Relaxed structures from a DFT study of Ni substituting for Al at the Σ9 (221)[1-10] symmetric tilt grain boundary in CsCl-type NiAl

They can include metastable forms and reference structures, such as a clean host or a free molecule. Learned potentials proposed many of the starting structures, and made any amorphous part.

A bicrystal and its third vector (Al83Ni85), relaxed in r2SCAN:
168
Lattice="6.075 6.075 0.0021 -6.075 6.075 0.0021 0 0.0095 27.6647" pbc="T T T"
Al -4.053 4.303 0.307
Al -0.002 4.303 0.306
Al 4.048 4.303 0.309
Ni -0.002 2.118 1.281
Ni -4.052 6.532 1.347
Ni -0.002 6.533 1.347
Ni 4.048 6.531 1.345
Ni -2.028 8.195 1.282
Ni 2.025 8.195 1.28
Al -2.028 5.596 2.279
Al 2.024 5.596 2.281
Al -0.002 11.672 2.284
Al -2.025 2.752 2.74
Al 2.021 2.752 2.743
Ni -4.051 4.217 2.736
Ni -0.002 4.218 2.734
Ni 4.047 4.217 2.738
Al -0.002 8.828 2.74
Ni -0.002 1.6 3.659
Ni -2.028 7.678 3.655
Ni 2.024 7.678 3.653
Al -4.051 6.272 4.009
Al -0.002 6.276 4.003
Al 4.048 6.272 4.007
Ni -2.023 4.819 4.528
Ni 2.019 4.819 4.53
Ni -0.002 10.891 4.533
Al -0.002 3.531 5.036
Al -2.03 9.606 5.039
Al 2.027 9.606 5.037
Ni -2.023 2.173 5.442
Ni 2.019 2.173 5.444
Ni -0.002 8.257 5.434
Al 2.023 6.893 5.949
Al -0.002 0.807 5.959
Al -2.027 6.893 5.951
Ni -4.048 5.553 6.404
Ni -0.002 5.56 6.399
Ni 4.045 5.552 6.406
Al -2.024 4.197 6.908
Al 2.02 4.197 6.91
Al -0.002 10.277 6.915
Ni -0.002 2.831 7.4
Ni -2.032 8.922 7.404
Ni 2.029 8.922 7.402
Al -4.052 7.572 7.846
Al -0.002 7.59 7.835
Al 4.048 7.572 7.844
Ni -0.002 0.144 8.386
Ni -2.019 6.225 8.355
Ni 2.015 6.225 8.353
Al -4.047 4.883 8.787
Al -0.002 4.866 8.773
Al 4.044 4.883 8.789
Ni -2.026 3.546 9.297
Ni 2.022 3.546 9.299
Ni -0.002 9.656 9.302
Al -0.002 2.138 9.782
Al -2.027 8.21 9.772
Al 2.023 8.21 9.77
Ni -0.002 6.842 10.141
Ni -4.065 6.866 10.176
Ni 4.062 6.866 10.174
Al -2.033 5.6 10.861
Al 2.029 5.6 10.863
Al -0.002 11.66 11.011
Ni -4.057 4.124 11.073
Ni -0.002 4.13 11.078
Ni 4.053 4.124 11.075
Al -0.002 8.863 11.614
Al -2.033 2.849 11.664
Al 2.029 2.849 11.666
Ni -0.002 1.74 12.273
Ni -2.034 7.804 12.285
Ni 2.03 7.804 12.283
Ni -0.002 6.209 12.45
Ni -4.044 6.185 12.47
Ni 4.04 6.185 12.468
Al -0.002 3.837 13.542
Al -1.937 9.958 13.538
Al 1.933 9.958 13.536
Al -2.027 5.757 13.6
Al 2.023 5.757 13.602
Ni -0.002 11.93 13.69
Al -0.002 7.87 14.148
Al -4.172 7.808 14.155
Al 4.168 7.808 14.153
Ni -2.01 3.941 15.075
Ni 2.006 3.941 15.077
Ni -0.002 10.054 15.102
Ni -3.989 5.592 15.242
Ni -0.002 5.634 15.188
Ni 3.985 5.592 15.244
Al -0.002 0.482 15.987
Al -2.015 6.621 16.107
Al 2.011 6.621 16.105
Al -0.002 3.343 16.559
Ni -4.054 7.962 16.557
Ni -0.002 7.978 16.563
Ni 4.05 7.962 16.555
Al -2.024 9.422 16.566
Al 2.02 9.422 16.564
Ni -2.04 4.52 17.434
Ni 2.036 4.52 17.436
Ni -0.002 10.606 17.465
Al -4.054 5.918 17.816
Al -0.002 5.917 17.819
Al 4.05 5.918 17.818
Ni -0.002 1.282 18.297
Ni -2.025 7.381 18.356
Ni 2.021 7.381 18.354
Al -2.022 2.59 18.84
Al 2.018 2.59 18.842
Al -0.002 8.668 18.855
Ni -0.002 3.937 19.23
Ni -2.029 10.015 19.25
Ni 2.025 10.015 19.248
Al -2.025 5.298 19.75
Al 2.021 5.298 19.752
Al -0.002 11.378 19.76
Ni -4.049 6.638 20.21
Ni -0.002 6.636 20.22
Ni 4.045 6.638 20.208
Al -0.002 1.917 20.702
Al -2.027 7.995 20.726
Al 2.023 7.995 20.724
Ni -2.027 3.273 21.205
Ni 2.023 3.274 21.207
Ni -0.002 9.353 21.216
Al -4.051 4.615 21.644
Al -0.002 4.608 21.64
Al 4.046 4.615 21.646
Ni -2.024 5.967 22.163
Ni 2.02 5.967 22.165
Ni -0.002 12.045 22.163
Al -4.052 7.317 22.595
Al -0.002 7.317 22.599
Al 4.047 7.317 22.593
Ni -0.002 2.559 23.1
Ni -2.027 8.638 23.11
Ni 2.022 8.638 23.108
Al -2.026 3.978 23.579
Al 2.022 3.978 23.581
Al -0.002 10.058 23.586
Ni -4.049 5.333 23.962
Ni -0.002 5.327 23.963
Ni 4.045 5.332 23.964
Al -0.002 0.524 24.679
Al -2.025 6.599 24.684
Al 2.021 6.599 24.682
Ni -4.052 8.066 24.899
Ni -0.002 8.07 24.898
Ni 4.047 8.066 24.896
Al -0.002 3.296 25.446
Al -2.028 9.375 25.452
Al 2.023 9.375 25.45
Ni -2.026 4.396 26.1
Ni 2.021 4.396 26.102
Ni -0.002 10.47 26.106
Ni -4.052 5.999 26.271
Ni -0.002 6 26.271
Ni 4.048 5.999 26.273
Al -0.002 0.358 27.425
Al -2.027 2.298 27.381
Al 2.023 2.298 27.383
Al -2.027 6.433 27.429
Al 2.022 6.433 27.427
Al -0.002 8.373 27.384

A bicrystal and its third vector (Al27Ni29), relaxed in r2SCAN:
56
Lattice="4.05 0 0.0001 2.025 6.075 0.0036 0.0004 0.0164 27.5724" pbc="T T T"
Al 4.049 4.298 0.308
Ni 2.025 0.451 1.344
Ni 4.05 2.115 1.281
Al 2.025 5.589 2.282
Al 2.025 2.744 2.746
Ni 4.05 4.211 2.736
Ni 4.05 1.592 3.656
Al 2.025 0.191 4.007
Ni 2.025 4.811 4.53
Al 4.05 3.523 5.036
Ni 2.025 2.169 5.445
Al 4.05 0.807 5.954
Ni 4.05 5.547 6.406
Al 2.025 4.191 6.912
Ni 4.05 2.836 7.402
Al 2.025 1.495 7.839
Ni 4.05 0.136 8.368
Al 4.05 4.869 8.778
Ni 2.025 3.546 9.301
Al 4.05 2.121 9.777
Ni 2.025 0.769 10.147
Al 2.025 5.596 10.982
Ni 4.05 4.119 11.056
Al 2.025 2.832 11.65
Ni 4.05 1.751 12.293
Ni 2.024 0.118 12.432
Al 4.051 3.94 13.488
Ni 2.024 5.825 13.653
Al 2.03 1.679 14.12
Ni 2.025 3.904 14.988
Ni 4.05 5.52 15.284
Al 4.051 0.557 15.905
Ni 2.025 1.898 16.489
Al 4.05 3.325 16.52
Ni 2.025 4.577 17.322
Al 4.05 5.944 17.754
Ni 4.05 1.306 18.229
Al 2.025 2.62 18.759
Ni 4.05 3.955 19.142
Al 2.025 5.311 19.664
Ni 2.025 0.58 20.125
Al 4.05 1.933 20.621
Ni 2.025 3.283 21.123
Al 4.05 4.623 21.551
Ni 2.025 5.978 22.07
Al 2.025 1.254 22.505
Ni 4.05 2.574 23.016
Al 2.025 3.991 23.49
Ni 4.05 5.344 23.874
Al 4.05 0.536 24.589
Ni 2.025 2.004 24.805
Al 4.05 3.31 25.357
Ni 2.025 4.407 26.011
Ni 4.05 6.011 26.184
Al 4.05 0.368 27.335
Al 2.026 2.309 27.292
